Relaxed structures from a DFT study of randomly placed interstitial O atoms in RuSi (Pm-3m); 6.1 per 100 lattice sites

They can include metastable forms, forms that only their symmetry keeps from distorting, and reference structures, such as a clean host or a free molecule. Many lattices were held, and may come from another functional. Learned potentials proposed many of the starting structures, and made any amorphous part.

A periodic cell (13 O, 106 Ru and 106 Si atoms), relaxed in PBEsol with the lattice free:
225
Lattice="-0.0524 -12.1268 6.1082 2.9395 -5.8699 -11.8559 14.5445 3.0131 2.8866" pbc="T T T"
Si 4.393 -7.339 -10.401
Ru 3.095 -8.867 -9.099
Ru 5.965 -8.745 -9.036
Ru 2.917 -5.775 -8.979
Ru 8.769 -5.961 -8.89
Ru 5.857 -5.847 -8.885
Ru 11.707 -5.73 -8.866
Si 4.362 -7.307 -7.652
Si 4.483 -10.211 -7.548
Si 7.345 -10.174 -7.515
Si 7.334 -7.359 -7.474
Si 13.182 -7.392 -7.454
Si 10.282 -7.128 -7.492
Si 13.05 -4.186 -7.458
Si 7.332 -4.426 -7.364
Si 15.975 -4.408 -7.387
Si 4.304 -4.344 -7.426
Si 10.119 -4.281 -7.44
Si 4.305 -13.602 -7.253
O 5.914 -11.156 -7.109
O 9.908 -9.39 -7.142
O 2.731 -7.526 -6.833
Ru 5.724 -8.53 -6.223
Ru 2.888 -12.198 -6.079
Ru 14.174 -9.091 -5.961
Ru 11.558 -8.378 -5.952
Ru 14.926 -6.363 -5.961
Ru 5.704 -5.674 -5.994
Ru 14.566 -2.554 -6.045
Ru 11.542 -12.367 -5.856
Ru 3.004 -9.379 -5.909
Ru 8.59 -6.074 -5.867
Ru 2.841 -5.648 -5.933
Ru 11.305 -5.631 -5.904
O 13.349 -5.094 -5.926
Ru 2.822 -2.885 -5.925
Ru 11.555 -2.701 -5.948
Ru 2.862 -15.128 -5.788
Ru 5.858 -2.798 -5.841
Ru 8.659 -12.081 -5.691
Ru 8.492 -9.111 -5.572
Ru 8.694 -3.131 -5.624
Ru 5.795 -15.201 -5.527
Ru 5.813 -12.395 -5.526
O 11.486 -10.341 -5.225
Si 15.719 -4.41 -4.782
Si 4.227 -7.275 -4.614
Si 4.466 -10.545 -4.457
Si 4.354 -4.35 -4.459
Si 10.115 -1.386 -4.462
Si 13.047 -1.438 -4.479
Si 15.976 -1.344 -4.536
Si 13.083 -13.596 -4.364
Si 15.967 -10.65 -4.435
Si 13.069 -10.551 -4.396
Si 16.089 -7.637 -4.395
Si 13.102 -7.479 -4.401
Si 7.213 -4.496 -4.404
Si 12.918 -4.318 -4.386
Si 7.23 -16.63 -4.28
Si 7.096 -10.607 -4.336
Si 7.461 -7.418 -4.3
Si 10.124 -7.376 -4.332
Si 1.49 -4.473 -4.345
Si 10.098 -4.44 -4.268
Si 4.323 -16.561 -4.24
Si 4.342 -13.747 -4.247
Si 10.03 -13.498 -4.243
Si 10.006 -10.381 -4.196
O 5.827 -7.92 -4.177
Si 7.293 -13.623 -4.124
Ru 2.963 -12.068 -3.353
Ru 8.703 -15.26 -3.062
Ru 14.489 -12.07 -3.074
Ru 14.462 -9.081 -3.052
Ru 2.966 -8.716 -3.136
Ru 14.526 -3.148 -3.079
Ru 14.586 -6.124 -3.008
Ru 2.941 -5.85 -3.039
Ru 11.641 -5.874 -2.968
Ru 2.906 -2.932 -2.992
Ru 5.846 -2.814 -2.956
Ru 14.487 -15.051 -2.855
Ru 8.715 -5.917 -2.855
Ru 11.61 -2.892 -2.946
Ru 2.779 -15.044 -2.842
Ru 11.553 -14.913 -2.828
Ru 11.586 -11.973 -2.835
Ru 8.691 -11.75 -2.791
Ru 11.58 -8.855 -2.757
Ru 5.825 -5.659 -2.849
Ru 8.74 -2.95 -2.832
Ru 14.495 -0.304 -2.8
Ru 5.771 -12.198 -2.679
Ru 5.796 -9.346 -2.675
Ru 8.672 -8.84 -2.713
Ru 5.804 -15.109 -2.648
Si 15.997 -10.483 -1.623
O 2.869 -10.283 -1.562
Si 16.048 -7.49 -1.563
Si 4.532 -7.364 -1.634
Si 1.454 -7.324 -1.614
Si 15.96 -4.439 -1.589
Si 15.911 -13.452 -1.464
Si 12.99 -10.395 -1.465
Si 13.123 -7.444 -1.472
Si 13.114 -4.487 -1.533
Si 1.478 -4.431 -1.507
Si 4.37 -4.342 -1.523
Si 1.431 -1.501 -1.489
Si 4.416 -1.462 -1.466
Si 7.327 -1.458 -1.474
Si 10.162 -1.477 -1.465
Si 13.024 -13.422 -1.405
O 3.062 -12.622 -1.387
Si 7.163 -7.496 -1.375
Si 10.138 -7.448 -1.357
Si 10.195 -4.469 -1.404
Si 7.311 -4.409 -1.413
Si 13.028 -1.535 -1.442
O 8.653 -14.085 -1.308
Si 4.403 -13.725 -1.258
Si 10.244 -13.323 -1.343
Si 10.15 -10.412 -1.322
Si 7.063 -13.4 -1.15
Si 4.551 -10.621 -1.225
Si 7.275 -10.51 -1.241
Ru 14.484 -11.817 -0.31
Ru 2.954 -8.552 -0.326
Ru 2.974 -5.789 -0.162
Ru 14.668 -8.879 -0.119
Ru 14.588 -5.941 -0.061
Ru 5.865 -2.954 -0.074
Ru 14.544 -2.987 -0.102
Ru 2.944 -2.911 -0.099
Ru 11.676 -5.986 0.014
Ru 8.763 -2.998 0.04
Ru 11.663 -3.003 0.01
Ru 8.76 -0.05 0.017
Ru 5.867 -0.022 0.028
Ru 11.641 -0.029 -0.025
Ru 14.529 -0.037 -0.007
Ru 11.577 -11.887 0.134
Ru 5.884 -5.936 0.051
Ru 8.755 -5.95 0.088
Ru 2.925 -0.078 0.096
Ru 5.781 -8.971 0.186
Ru 8.716 -8.897 0.188
Ru 11.663 -8.946 0.15
Ru 5.682 -11.993 0.323
Ru 8.642 -11.788 0.261
Ru 2.806 -12.266 0.628
O 2.889 -10.025 1.046
Si 1.501 -7.371 1.304
Si 4.362 -7.373 1.341
Si 1.571 -4.371 1.335
Si 4.446 -4.33 1.328
Si 13.128 -4.494 1.423
Si 7.348 1.448 1.413
Si 10.225 1.479 1.429
Si 13.087 1.477 1.429
Si 13.103 -7.503 1.52
Si 15.699 -7.466 1.495
Si 10.172 -4.493 1.516
Si 4.438 -1.5 1.458
Si 7.346 -1.477 1.461
Si 10.21 -1.477 1.474
Si 13.085 -1.478 1.451
Si 12.818 -10.456 1.617
Si 16.011 -10.403 1.557
Si 7.226 -7.531 1.609
Si 10.17 -7.508 1.554
Si 7.332 -4.541 1.559
Si 1.227 -13.706 1.651
Si 7.303 -13.537 1.689
O 14.399 -11.128 1.715
Si 7.201 -10.473 1.666
Si 10.128 -10.489 1.657
Si 4.333 -13.603 1.777
Si 1.435 -10.695 1.857
Si 4.351 -10.609 1.868
O 2.907 -7.754 2.318
Ru 3.079 -5.642 2.633
Ru 5.93 -2.983 2.756
Ru 14.584 -2.924 2.833
Ru 14.555 0.022 2.831
Ru 0.42 -5.873 2.873
Ru 14.592 -5.814 2.903
Ru 8.838 -2.848 2.906
Ru 14.508 2.95 2.871
Ru 5.785 -6.127 3.022
Ru 11.63 -6.076 2.955
Ru 8.743 -6.032 3.037
Ru 11.695 -3.059 2.964
Ru 11.657 -0.053 2.968
Ru 11.603 -12.059 3.119
Ru 5.778 -9.109 3.112
Ru 8.719 -9.058 3.112
Ru 11.643 -9.037 3.104
Ru 14.57 -8.731 3.139
Ru 8.714 -12.057 3.168
Ru 5.832 -12.047 3.21
Ru 2.882 -12.14 3.37
Ru 2.899 -9.292 3.591
Si 13.045 -4.61 4.224
Si 10.19 -4.599 4.324
Si 13.289 -1.559 4.286
Si 13.129 -10.612 4.509
Si 10.12 -7.663 4.54
Si 7.247 -10.598 4.588
Si 10.166 -10.614 4.592
Si 7.155 -7.762 4.588
Si 13.04 -7.544 4.563
Si 7.172 -5.165 4.589
Si 1.388 -10.75 4.747
Si 4.403 -7.686 4.696
Si 4.355 -10.739 4.753
O 13.209 -3.942 5.809
Ru 11.478 -6.247 5.925
Ru 5.784 -9.211 6.017
Ru 11.615 -9.205 6.033
Ru 14.581 -6.32 6.044
Ru 8.706 -9.278 6.059
Ru 14.488 -9.213 6.061
Si 13.02 -7.659 7.43

A periodic cell (13 O, 106 Ru and 106 Si atoms), relaxed in PBEsol with the lattice free:
225
Lattice="-2.9525 5.9029 -11.7381 3.0381 -11.8309 -5.9041 -15.0322 -2.9533 0.0672" pbc="T T T"
O -13.015 -5.773 -16.276
Si -1.524 -4.329 -16.278
Si -7.416 -7.391 -16.234
Si -4.46 -7.389 -16.178
Si -7.342 -4.412 -16.177
Si -4.444 -4.429 -16.194
Si -13.739 -7.461 -16.012
Si -10.662 -7.348 -16.009
Ru -9.054 -8.869 -14.976
Ru -12.155 -9.148 -14.757
Ru -8.662 -5.922 -14.782
Ru -3.028 -3.019 -14.802
Ru -5.812 -5.97 -14.705
Ru -2.898 -5.959 -14.691
Ru -5.931 -3.086 -14.674
Ru -8.86 -2.915 -14.667
O -11.133 -4.668 -14.623
Ru -14.888 -3.156 -14.647
Ru -11.961 -2.708 -14.599
Ru -2.741 -0.115 -14.576
Ru -15.173 -6.144 -14.512
Ru -12.275 -6.373 -14.368
Ru 0.007 -6.1 -14.402
Si -10.39 -7.37 -13.345
Si -7.375 -7.36 -13.288
Si -4.45 -4.492 -13.261
Si -7.39 -4.445 -13.253
Si -13.478 -10.444 -13.174
Si -1.566 -7.494 -13.198
Si -4.461 -7.402 -13.231
Si -13.461 -4.566 -13.174
Si -1.453 -4.592 -13.211
Si -16.3 -1.642 -13.231
Si -13.406 -1.555 -13.177
Si -4.35 -1.627 -13.17
Si -1.398 -1.615 -13.191
Si -10.408 -1.512 -13.159
Si -7.447 -1.478 -13.225
Si -4.366 1.381 -13.164
Si -10.309 -4.438 -13.086
Si -13.593 -7.671 -13.045
Si -7.524 1.462 -12.892
Ru -8.932 -8.905 -12.224
Ru -2.936 -3.134 -11.987
Ru -8.837 -5.857 -11.865
Ru -11.853 -8.929 -11.771
Ru 0.024 -8.938 -11.822
Ru -6.016 -8.834 -11.756
Ru -14.903 -3.234 -11.758
Ru -11.883 -3.052 -11.766
Ru -8.89 -2.927 -11.751
Ru -2.545 2.512 -11.76
Ru -11.716 3.005 -11.836
O -4.235 3.646 -11.77
Ru -3.014 -8.878 -11.721
Ru -11.807 -5.984 -11.674
Ru -2.91 -5.963 -11.729
Ru -5.895 -5.913 -11.743
Ru -5.917 -2.967 -11.718
Ru -11.817 -0.091 -11.739
Ru -8.911 -0.028 -11.743
Ru -5.904 -0.012 -11.679
O -13.673 2.213 -11.738
Ru -8.966 2.967 -11.741
Ru -6.191 2.978 -11.71
Ru -14.815 -6.097 -11.645
Ru 0.108 -6.057 -11.645
Ru -14.776 -0.429 -11.637
Ru -2.919 -0.335 -11.596
Si -16.342 1.365 -10.555
O -2.964 5.098 -10.456
Si -10.579 -10.439 -10.397
Si -7.412 -10.33 -10.388
O -8.949 -8.177 -10.361
Si -13.423 -10.407 -10.322
Si -4.533 -10.309 -10.282
Si -13.35 -7.473 -10.253
Si -4.447 -7.353 -10.252
Si -1.533 -7.397 -10.267
Si -1.302 -4.609 -10.314
Si -13.314 -4.52 -10.306
Si -10.367 -4.45 -10.276
Si -7.465 -4.408 -10.27
Si -13.294 -1.6 -10.252
Si -1.277 -1.563 -10.255
Si -10.423 -1.497 -10.272
Si -7.452 -1.469 -10.264
Si -4.373 1.259 -10.294
Si -10.452 1.479 -10.304
Si -10.487 -7.322 -10.229
Si -7.375 -7.27 -10.221
Si -4.524 -4.438 -10.245
Si -16.37 -1.794 -10.196
Si -13.442 1.313 -10.221
Si -7.474 1.488 -10.235
Si -4.577 4.376 -10.179
Si -4.518 -1.577 -10.143
O -2.165 -3.096 -9.993
Ru -12.002 -11.819 -8.9
Ru -6.045 -11.736 -8.882
Ru -9.005 -11.329 -8.87
Ru 0.007 -8.812 -8.928
Ru 0.109 -5.962 -8.869
Ru -14.783 -3.109 -8.888
Ru -11.798 -0.013 -8.862
Ru -2.982 -8.885 -8.818
Ru -11.841 -8.823 -8.819
Ru -5.96 -8.795 -8.815
Ru -3.021 -5.975 -8.813
Ru -11.765 -5.89 -8.779
Ru -5.963 -5.876 -8.777
Ru -8.877 -5.787 -8.782
Ru -11.889 -2.982 -8.842
Ru -9.009 -2.892 -8.826
Ru -6.15 -2.938 -8.79
Ru -14.587 -0.14 -8.777
Ru -8.914 0.039 -8.826
Ru -5.993 -0.002 -8.762
Ru -3.416 2.801 -8.764
Ru -9.088 2.956 -8.811
Ru -14.608 -5.946 -8.74
O -16.503 -0.863 -8.653
Ru -3.001 -0.236 -8.678
Ru -6.194 2.964 -8.749
Ru -8.91 -8.672 -8.385
Ru -3.414 -3.049 -8.379
Si -13.471 -10.297 -7.518
Si -1.49 -7.424 -7.482
Si -1.333 -1.597 -7.529
Si -13.464 1.494 -7.473
Si -7.36 -10.199 -7.356
Si 1.329 -10.129 -7.45
Si -0.7 -4.439 -7.362
Si -10.517 -1.465 -7.353
Si -10.47 1.459 -7.439
Si -4.452 -10.278 -7.338
Si -1.525 -10.309 -7.338
Si -13.164 -7.359 -7.321
Si -4.521 -7.338 -7.307
Si -13.337 -4.441 -7.326
Si -10.445 -4.407 -7.311
Si -7.581 -4.368 -7.297
O -2.316 -4.414 -7.283
Si -13.416 -1.549 -7.309
Si -7.572 -1.449 -7.348
Si -4.618 1.417 -7.272
Si -7.546 1.493 -7.317
Si -10.554 -12.808 -7.203
Si -10.371 -10.261 -7.187
Si -10.402 -7.274 -7.237
Si -7.439 -7.291 -7.246
Si -4.681 -1.435 -7.173
Si -1.644 1.255 -7.164
Si -4.85 -4.407 -7.097
Ru -12.169 -14.294 -6.166
Ru -8.571 -11.711 -6.038
Ru -5.772 -11.723 -5.96
Ru -12.325 -11.538 -6.006
Ru -0.152 -8.752 -5.97
Ru 0.533 -5.929 -5.969
Ru -14.977 -2.977 -5.986
Ru -12.021 0.068 -5.964
Ru -2.908 -11.816 -5.911
Ru -0.036 -11.747 -5.881
Ru -11.75 -8.753 -5.89
Ru -5.922 -8.794 -5.857
Ru -3.015 -8.826 -5.877
Ru -14.538 -5.949 -5.863
Ru -12.044 -2.971 -5.927
Ru -9.166 -2.887 -5.871
O -1.537 -2.398 -5.905
Ru -15.045 -0.032 -5.922
Ru -9.069 0.049 -5.905
Ru -6.22 -5.867 -5.809
Ru -11.817 -5.847 -5.829
Ru -9.012 -5.842 -5.819
Ru -6.331 -2.899 -5.824
Ru -6.146 0.035 -5.839
Ru -3.186 0.006 -5.761
Ru -8.825 -8.843 -5.659
Ru -3.457 -5.906 -5.696
Ru -3.551 -2.924 -5.589
O -1.409 -5.652 -5.246
Si -7.273 -10.375 -4.46
Si -13.646 -1.494 -4.506
Si -10.541 -1.397 -4.454
Si -10.456 -10.022 -4.416
Si -1.512 -7.411 -4.424
Si -10.44 -7.319 -4.37
Si -10.535 -4.394 -4.36
Si -7.67 -1.417 -4.36
Si -1.56 -1.382 -4.413
Si -4.566 1.479 -4.399
Si -1.532 1.479 -4.446
Si -13.411 -7.453 -4.316
Si 1.538 -7.507 -4.279
Si -7.512 -7.368 -4.333
Si -4.53 -7.376 -4.27
Si -13.517 -4.468 -4.317
Si -7.685 -4.375 -4.341
Si -4.85 -4.4 -4.324
Si -4.611 -1.496 -4.122
Si -1.55 -4.443 -3.975
O -12.125 -1.471 -3.57
Ru -15.07 -2.976 -3.102
Ru 0.154 -3.063 -2.997
Ru -11.973 -6.157 -2.894
Ru -6.27 -5.916 -2.923
Ru -9.125 -5.779 -2.892
Ru -9.274 -2.858 -2.935
Ru -6.373 -2.87 -2.94
Ru -6.09 0.041 -2.923
Ru -3.086 0.159 -2.904
Ru -2.765 -6.208 -2.784
O -3.994 -4.421 -2.758
Ru -12.145 -3.358 -2.801
Ru -2.734 -2.663 -2.797
Si -10.661 -4.647 -1.475
Si -7.564 -4.434 -1.461
Si -4.536 -1.475 -1.49
Si -1.468 -1.188 -1.466
Si -10.369 -1.421 -1.378
Si -7.51 -1.38 -1.448
Si -13.735 -4.352 -1.306
Ru -12.466 -2.609 -0.024

A periodic cell (13 O, 106 Ru and 106 Si atoms), relaxed in PBEsol with the lattice free:
225
Lattice="-0.074 -5.9602 12.0232 -8.8485 8.8088 6.0022 -11.801 -8.8788 -2.9011" pbc="T T T"
Si -13.259 -7.395 -1.554
Si -10.372 -7.252 -1.433
Ru -11.829 -8.806 -0.061
Ru -14.742 -5.952 -0.084
Ru -11.822 -5.876 -0.106
Ru -8.896 -5.95 0.038
Ru -5.977 -3.051 0.068
Si -16.135 -4.566 1.293
Si -13.193 -7.295 1.368
Si -10.391 -4.467 1.39
Si -13.217 -4.406 1.402
Si -4.438 -1.547 1.427
Si -1.536 -1.467 1.401
Si -4.398 1.38 1.432
Si -10.254 -7.364 1.544
Si -4.469 -4.448 1.528
Si -13.248 -1.487 1.539
Si -7.267 -4.56 1.629
O -8.808 -3.651 1.598
Si -7.303 -1.491 1.551
Si -10.339 -1.421 1.555
Ru -17.548 -3.344 2.618
Ru -2.944 0.002 2.719
Ru -14.74 -5.903 2.759
Ru -11.748 -5.874 2.797
Ru -14.572 -3.033 2.815
Ru -3.02 -2.985 2.784
Ru -11.636 -8.782 2.897
Ru -11.66 -2.952 2.852
Ru -5.922 2.848 2.869
Ru -11.845 -11.746 3.047
Ru -5.914 -0.063 3.038
Ru -8.78 -8.844 3.075
Ru -5.898 -5.977 3.115
Ru -5.953 -2.995 3.112
Ru -11.789 -0.057 3.136
Ru -8.861 -0.057 3.128
Ru -8.888 2.896 3.117
Ru -8.81 -5.974 3.158
Ru -14.684 0.073 3.202
O -16.856 -1.534 3.287
Ru -17.773 0.292 3.27
Ru -8.828 -2.979 3.508
Si -13.252 -7.353 4.225
Si -13.196 -4.437 4.239
Si -4.306 -1.365 4.23
Si -1.309 -1.316 4.319
Si -16.21 -4.385 4.37
Si -13.295 -1.534 4.43
Si -7.345 1.394 4.442
Si -4.435 1.471 4.377
Si -7.438 4.395 4.403
Si -10.247 -7.484 4.524
Si -4.478 -4.447 4.481
O -18.464 -2.973 4.495
Si -19.328 -1.364 4.534
Si -10.409 1.396 4.482
Si -10.402 4.42 4.519
Si -10.399 -10.331 4.564
Si -7.388 -7.463 4.606
Si -10.28 -4.507 4.553
Si -10.401 -1.534 4.562
Si -7.402 -1.525 4.625
Si -16.214 1.476 4.641
Si -13.318 4.353 4.577
Si -7.424 -4.577 4.67
Si -13.282 1.408 4.666
Si -16.265 -1.387 4.894
O -13.533 -9.018 5.156
Ru -2.782 -2.628 5.539
Ru -2.764 0.142 5.468
Ru -14.691 -5.74 5.553
Ru -11.796 -5.994 5.682
Ru -11.845 -3.082 5.716
Ru -14.764 -2.931 5.693
Ru -5.985 2.818 5.795
Ru -11.892 5.834 5.919
Ru -9.004 6.077 5.899
Ru -8.82 -8.946 6.049
O -9.567 1.448 6.049
Ru -8.848 3.327 6.003
Ru -11.896 -11.811 6.053
Ru -11.612 -8.847 6.052
Ru -8.88 -6.089 6.106
Ru -5.904 -6.042 6.08
Ru -11.929 -0.178 6.124
Ru -17.778 -0.078 6.138
Ru -6.297 -0.08 6.085
Ru -14.815 2.856 6.135
Ru -11.906 2.926 6.101
Ru -6.227 -3.175 6.164
Ru -9.035 -0.516 6.19
Ru -14.829 -0.027 6.177
Ru -9.028 -3.269 6.341
O -4.594 -1.959 6.256
Ru -17.575 -2.981 6.432
O -3.043 -4.284 6.693
O -14.596 -7.249 6.939
Si -13.304 -4.43 7.017
O -4.02 0.165 7.22
Si -4.445 1.8 7.224
Si -1.65 -1.786 7.449
Si -7.404 -7.46 7.541
Si -4.481 -7.507 7.54
Si -12.933 -7.195 7.478
Si -16.023 -4.465 7.518
Si -13.381 -1.486 7.493
Si -7.383 4.305 7.503
Si -10.391 4.42 7.497
Si -10.396 -10.285 7.583
Si -10.349 -7.36 7.576
Si -10.548 -4.58 7.579
Si -7.488 -4.598 7.631
Si -4.59 -4.533 7.645
Si -1.514 -4.54 7.627
Si -10.496 -1.795 7.649
Si -7.519 -1.66 7.649
Si -19.121 -1.548 7.623
Si -10.525 1.298 7.6
Si -16.263 1.391 7.606
Si -13.3 1.39 7.616
Si -7.329 1.406 7.637
Si -13.437 -10.384 7.685
Si -16.272 -7.369 7.716
Si -16.165 -1.621 7.754
Si -4.635 -1.498 7.892
O -13.367 -5.651 8.247
O -13.332 -3.117 8.195
Ru -17.777 -5.737 8.595
Ru -5.815 2.984 8.735
Ru -8.93 -8.819 8.929
Ru -8.843 2.977 8.929
Ru -11.904 -14.705 9.018
Ru -11.889 -11.759 8.999
Ru -11.985 -8.801 9
Ru -3.007 -6.058 8.998
Ru -9.001 0.025 9.029
Ru -11.801 2.867 9.042
Ru -8.949 5.927 8.978
Ru -8.972 -11.704 9.13
Ru -5.977 -8.934 9.083
Ru -5.915 -6.041 9.058
Ru -5.982 -3.121 9.103
Ru -3.047 -3.061 9.148
Ru -14.751 -0.155 9.132
Ru -11.877 -0.191 9.084
Ru -15.028 -9.026 9.209
Ru -8.777 -5.95 9.152
Ru -6.139 -0.158 9.219
Ru -11.561 -5.935 9.336
Ru -8.835 -2.987 9.294
Ru -17.825 -2.9 9.263
Ru -11.636 -3.086 9.443
Ru -3.304 -0.297 9.351
Ru -15.058 -5.908 9.53
Ru -15.01 -3.063 9.454
Si -7.514 1.557 10.428
Si -10.342 4.406 10.426
Si -7.534 4.513 10.432
Si -13.371 -10.346 10.495
Si -10.438 -10.321 10.466
Si -7.416 -7.462 10.518
Si -4.508 -7.497 10.515
Si -4.464 -4.59 10.504
Si -1.573 -4.462 10.485
Si -19.376 -4.358 10.537
Si -7.613 -1.423 10.516
Si -10.447 1.353 10.508
Si -7.437 -10.413 10.568
Si -10.339 -7.451 10.577
Si -13.391 -7.397 10.569
O -17.931 -5.383 10.64
Si -7.438 -4.559 10.594
Si -13.326 1.277 10.579
Si -16.307 -7.498 10.695
Si -10.273 -4.537 10.739
Si -13.345 -1.654 10.657
Si -4.588 -1.725 10.664
Si -16.335 -1.553 10.687
Si -10.344 -1.541 10.663
Si -13.363 -4.536 10.793
Si -16.403 -4.442 10.8
Ru -8.912 -8.904 11.708
Ru -11.838 -8.922 11.937
Ru -3.034 -6.005 11.895
Ru -14.784 -8.92 12.025
Ru -5.953 -6.143 12.035
Ru -5.906 -3.393 12.027
Ru -3.01 -3.07 12.015
Ru -9.035 0.043 11.999
Ru -6.094 0.445 12.012
Ru -11.87 2.556 11.987
Ru -8.963 3.008 11.972
O -6.75 -1.527 12.058
Ru -11.902 -0.256 12.058
Ru -14.784 -0.15 12.119
Ru -11.897 -6.011 12.216
Ru -8.899 -6.042 12.162
Ru -8.984 -3.124 12.227
Ru -14.887 -5.972 12.343
Ru -14.882 -3.057 12.305
Ru -11.918 -3.127 12.289
Ru -17.812 -3.037 12.272
Ru -17.829 -6.14 12.563
Si -4.483 -1.588 13.507
Si -10.433 1.365 13.53
Si -16.215 -7.579 13.581
Si -10.412 -4.551 13.636
Si -7.504 -4.583 13.595
Si -16.323 -1.562 13.633
Si -13.356 -1.615 13.615
Si -10.448 -1.608 13.568
Si -7.56 -1.589 13.65
Si -7.581 1.399 13.578
Si -19.273 -4.466 13.657
Si -16.331 -4.489 13.706
Si -13.383 -4.523 13.689
Ru -5.968 -0.136 14.813
Ru -11.888 -0.158 15.029
Ru -8.964 -0.105 14.967
Ru -8.902 2.859 14.987
Ru -11.91 -3.078 15.198
Ru -14.852 -3.018 15.208
Si -7.502 1.265 16.531
Si -10.437 1.407 16.474
